Relaxed structures from a DFT study of the reaction H* + H* → H2(g) (recombinative desorption) at the two atoms of one dimer (Si-H and Ge-H) on H-covered Si0.5Ge0.5(001)-2×1, strained to the lattice of Si (−2.0%)

They can include metastable forms and reference structures, such as a clean host or a free molecule. Learned potentials proposed many of the starting structures, and made any amorphous part.

A slab (Ge56H48Si56), relaxed in r2SCAN+rVV10 with the first 64 atoms held:
160
Lattice="15.3748 0 0 0 15.3748 0 0 0 25" pbc="T T F"
H 1.922 0.803 6.033
H 5.766 0.766 6
H 9.609 0.803 6.033
H 13.453 0.766 6
H 1.922 3.04 6.033
H 9.609 3.04 6.033
H 5.766 3.078 6
H 13.453 3.078 6
H 1.922 4.647 6.033
H 5.766 4.647 6.033
H 9.609 4.61 6
H 13.453 4.61 6
H 1.922 6.884 6.033
H 5.766 6.884 6.033
H 9.609 6.921 6
H 13.453 6.921 6
H 1.922 8.453 6
H 5.766 8.453 6
H 9.609 8.453 6
H 13.453 8.491 6.033
H 13.453 10.728 6.033
H 1.922 10.765 6
H 5.766 10.765 6
H 9.609 10.765 6
H 1.922 12.335 6.033
H 5.766 12.335 6.033
H 9.609 12.297 6
H 13.453 12.335 6.033
H 1.922 14.571 6.033
H 5.766 14.571 6.033
H 9.609 14.609 6
H 13.453 14.571 6.033
Si 1.922 1.922 7.018
Ge 5.766 1.922 7.018
Si 9.609 1.922 7.018
Ge 13.453 1.922 7.018
Si 1.922 5.766 7.018
Si 5.766 5.766 7.018
Ge 9.609 5.766 7.018
Ge 13.453 5.766 7.018
Ge 1.922 9.609 7.018
Ge 5.766 9.609 7.018
Ge 9.609 9.609 7.018
Si 13.453 9.609 7.018
Si 1.922 13.453 7.018
Si 5.766 13.453 7.018
Ge 9.609 13.453 7.018
Si 13.453 13.453 7.018
Si 0 1.922 8.424
Ge 3.844 1.922 8.424
Si 7.687 1.922 8.424
Ge 11.531 1.922 8.424
Ge 0 5.766 8.424
Si 3.844 5.766 8.424
Ge 7.687 5.766 8.424
Ge 11.531 5.766 8.424
Ge 0 9.609 8.424
Si 3.844 9.609 8.424
Si 7.687 9.609 8.424
Si 11.531 9.609 8.424
Ge 0 13.453 8.424
Ge 3.844 13.453 8.424
Si 7.687 13.453 8.424
Si 11.531 13.453 8.424
Si 7.683 0.002 9.783
Si 15.342 0.028 9.81
Ge 7.656 3.817 9.834
Si 11.58 3.843 9.828
Ge 15.318 3.814 9.841
Si 3.866 3.869 9.788
Ge 3.847 7.69 9.816
Ge 7.685 7.715 9.846
Ge 11.55 7.718 9.844
Si 15.37 7.688 9.819
Ge 3.853 11.499 9.837
Si 7.69 11.529 9.78
Si 11.538 11.531 9.779
Si 15.36 11.529 9.819
Ge 3.843 0 9.869
Ge 11.561 15.344 9.859
Si 1.894 7.713 11.143
Si 1.889 11.508 11.143
Si 9.611 11.533 11.106
Si 9.573 15.362 11.148
Si 1.869 0.02 11.153
Ge 1.951 3.823 11.155
Ge 9.641 3.817 11.17
Si 9.618 7.724 11.189
Si 13.492 0.001 11.288
Ge 5.72 3.846 11.306
Si 13.423 3.814 11.297
Ge 5.76 7.699 11.331
Ge 13.498 7.706 11.304
Ge 5.81 11.522 11.289
Ge 13.447 11.541 11.263
Ge 5.807 15.37 11.3
Si 1.927 1.898 12.512
Si 9.597 1.877 12.504
Ge 1.915 5.798 12.517
Ge 9.626 5.791 12.539
Si 1.907 9.611 12.48
Si 9.605 9.644 12.482
Ge 1.901 13.448 12.487
Si 9.585 13.438 12.453
Si 13.445 1.906 12.681
Si 13.492 9.63 12.724
Si 13.489 13.476 12.694
Ge 5.726 1.919 12.792
Ge 13.492 5.735 12.754
Ge 5.767 5.766 12.802
Ge 5.772 9.621 12.816
Ge 5.782 13.442 12.792
Ge 11.449 13.464 13.943
Ge 0.065 1.949 14
Si 3.684 1.903 14.043
Ge 11.447 1.919 13.998
Si 0.105 9.611 13.981
Si 3.683 9.605 14.012
Si 7.846 9.632 14.036
Ge 11.462 9.614 13.985
Si 0.067 13.421 14.009
Si 3.717 13.443 14.029
Si 7.843 13.428 14.021
Ge 7.804 1.893 14.07
Si 0.116 5.777 14.062
Ge 3.73 5.802 14.123
Ge 7.804 5.794 14.134
Ge 11.471 5.751 14.106
Si 0.642 11.514 15.235
Ge 3.084 3.808 15.343
Si 10.886 3.808 15.316
Si 0.652 3.864 15.291
Si 0.67 7.72 15.254
Si 3.072 7.755 15.306
Si 8.409 7.762 15.326
Ge 3.083 11.525 15.282
Si 8.416 11.537 15.27
Ge 10.849 11.549 15.288
Ge 0.638 15.343 15.294
Si 8.403 15.313 15.289
Ge 3.125 15.351 15.312
Ge 10.833 15.357 15.306
Ge 8.458 3.822 15.391
Ge 10.842 7.721 15.356
H 0.093 7.761 16.631
H 0.072 11.492 16.615
H 11.479 3.743 16.684
H 0.069 3.833 16.664
H 3.597 7.822 16.702
H 7.848 7.817 16.707
H 3.641 11.504 16.712
H 7.85 11.544 16.65
H 11.452 11.578 16.7
H 7.839 15.284 16.67
H 11.441 15.319 16.715
H 0.055 15.358 16.715
H 3.685 15.353 16.741
H 3.644 3.761 16.772
H 7.901 3.787 16.822
H 11.427 7.801 16.773
